Relaxed structures from a DFT study of the aqueous cleavage of the Si-O bond of Si(OSiH3)2F-OSiH3 (a cluster model of SiO2) by HF with acetic acid; 3 further explicit waters, its parts already together

They can include metastable forms and fragments. Learned potentials proposed many of the starting structures.

The reactants' complex (2 C, 2 F, 20 H, 8 O and 4 Si atoms, singlet), relaxed in B3LYP-D4 in a continuum of water:
36
pbc="F F F"
F 0.367 -2.24 2.463
Si -0.074 -1.142 1.371
O 1.088 -1.066 0.27
Si 2.435 -1.713 -0.446
O -0.274 0.242 2.137
Si -0.865 1.561 2.927
O -1.443 -1.688 0.7
Si -3.093 -1.445 0.684
F 0.992 0.929 -3.243
C 2.614 2.203 1.017
C 1.73 2.035 -0.184
O 2.315 1.438 -1.199
O 0.554 2.404 -0.206
O -1.782 1.087 -0.776
O -0.603 -2.726 -1.897
O -1 -0.284 -2.813
H 3.638 -1.073 0.127
H 2.364 -1.483 -1.901
H 2.467 -3.168 -0.163
H -1.816 2.283 2.058
H -1.558 1.101 4.153
H 0.269 2.436 3.291
H -3.431 -0.244 1.477
H -3.536 -1.315 -0.719
H -3.718 -2.64 1.296
H -0.056 0.239 -3.033
H 2.227 2.993 1.671
H 2.608 1.251 1.573
H 3.65 2.412 0.719
H 1.701 1.275 -2.005
H -0.965 1.608 -0.595
H -2.475 1.741 -0.947
H -0.923 -2.622 -0.982
H -1.393 0.218 -2.02
H -1.193 -3.382 -2.3
H -0.82 -1.226 -2.506

The products' complex (2 C, 2 F, 20 H, 8 O and 4 Si atoms, singlet), relaxed in B3LYP-D4 in a continuum of water:
36
pbc="F F F"
F -0.388 -1.077 3.479
Si 0.264 -0.454 2.153
O 0.387 -1.595 1.058
Si 0.95 -2.983 0.355
O -0.606 0.796 1.692
Si -1.909 1.799 1.921
O 2.175 0.648 -0.327
Si 3.681 0.128 0.105
F 1.705 0.034 2.637
C -2.996 -1.888 -0.057
C -2.098 -1.068 -0.936
O -2.326 0.229 -0.85
O -1.232 -1.555 -1.66
O 0.898 3.053 -0.275
O -0.806 1.994 -2.107
O 0.94 -0.114 -2.53
H 1.95 -3.595 1.26
H 1.579 -2.646 -0.938
H -0.189 -3.905 0.167
H -1.661 2.594 3.146
H -3.131 0.985 2.094
H -2.025 2.693 0.755
H 3.641 -1.24 0.679
H 4.197 1.075 1.118
H 4.588 0.109 -1.073
H 0.208 -0.713 -2.251
H -2.81 -1.619 0.995
H -2.809 -2.957 -0.205
H -4.048 -1.649 -0.273
H -1.703 0.807 -1.393
H 1.489 3.718 -0.657
H 1.443 2.231 -0.213
H -1.309 2.664 -2.594
H 1.735 0.288 -1.156
H -0.245 2.486 -1.45
H 0.46 0.729 -2.669

An intermediate (2 C, 2 F, 20 H, 8 O and 4 Si atoms, singlet), relaxed in B3LYP-D4 in a continuum of water:
36
pbc="F F F"
F -1.627 -2.261 -0.405
Si 0.013 -1.741 -0.28
O 0.521 -3.313 -0.155
Si 1.98 -4.056 0.015
O -0.354 -0.888 1.117
Si -1.82 -0.558 1.823
O -0.071 -0.994 -1.757
Si -1.267 -0.734 -2.857
F 1.664 -1.183 -0.131
C -2.484 2.948 -0.659
C -1.071 2.6 -0.306
O -0.348 2.211 -1.333
O -0.634 2.673 0.847
O 1.717 -0.035 2.695
O 2.142 1.313 -0.885
O 1.809 2.199 1.513
H 2.65 -3.658 1.277
H 1.717 -5.515 0.053
H 2.877 -3.763 -1.13
H -2.465 -1.791 2.333
H -2.727 0.136 0.882
H -1.525 0.333 2.969
H -2.44 -0.059 -2.255
H -1.708 -2.011 -3.472
H -0.702 0.132 -3.919
H 2.056 0.34 -0.739
H -2.482 3.751 -1.412
H -2.965 2.069 -1.116
H -3.037 3.264 0.232
H 0.586 1.927 -1.104
H 1.008 -0.448 2.142
H 1.361 -0.001 3.597
H 2.169 1.929 0.609
H 2.827 1.448 -1.559
H 1.796 1.321 2.073
H 0.834 2.415 1.295

An intermediate (2 C, 2 F, 20 H, 8 O and 4 Si atoms, singlet), relaxed in B3LYP-D4 in a continuum of water:
36
pbc="F F F"
F 0.012 -1.96 -0.442
Si -0.303 -0.618 -1.296
O 0.201 0.81 -0.694
Si -0.316 2.282 -0.168
O -1.292 -0.697 -2.602
Si -1.179 -0.778 -4.25
O -1.91 -0.498 -0.282
Si -3.477 -0.5 -0.922
F 1.111 -0.84 -2.21
C 1.89 0.905 3.182
C 2.381 0.366 1.871
O 2.309 -0.823 1.56
O 2.87 1.276 1.052
O 3.46 0.304 -1.313
O 0.332 -2.265 2.79
O -1.651 -0.577 2.197
H -0.555 2.244 1.293
H 0.737 3.274 -0.477
H -1.572 2.656 -0.862
H -2.562 -0.713 -4.771
H -0.39 0.364 -4.767
H -0.546 -2.053 -4.661
H -3.664 0.663 -1.809
H -4.349 -0.378 0.268
H -3.753 -1.771 -1.621
H 2.642 -0.089 -1.685
H 0.806 1.083 3.085
H 2.044 0.163 3.976
H 2.376 1.856 3.435
H 1.119 -1.799 2.414
H 3.705 1.011 -1.931
H 3.107 0.876 0.15
H 0.505 -2.329 3.742
H -1.372 0.294 2.522
H -0.916 -1.206 2.453
H -1.799 -0.533 0.771
